Relaxed surfaces of SBCl (P-3m1)

Miller indices refer to the conventional cell with roughly a = 3.2 Å, c = 11.4 Å. A slab's termination, or an adsorbate's site, needn't be the most stable one. Unless it was free, the lattice is the bulk crystal's, which may come from another functional.

A (0001) slab (2 B, 2 Cl and 2 S atoms), relaxed in r2SCAN+rVV10:
6
Lattice="3.159 0 0 -1.5795 2.7357 0 0 0 21.7369" pbc="T T F"
S 0 1.824 6.8
B 1.579 0.912 7.634
Cl 1.579 0.912 9.387
Cl 0 1.824 12.35
B 0 1.824 14.103
S 1.579 0.912 14.937

A (0001) slab (2 B, 2 Cl and 2 S atoms), relaxed in r2SCAN+rVV10:
6
Lattice="3.159 0 0 -1.5795 2.7357 0 0 0 22.1929" pbc="T T F"
Cl 0 1.824 6.8
B 0 1.824 8.553
S 1.579 0.912 9.387
S 0 1.824 12.806
B 1.579 0.912 13.64
Cl 1.579 0.912 15.393
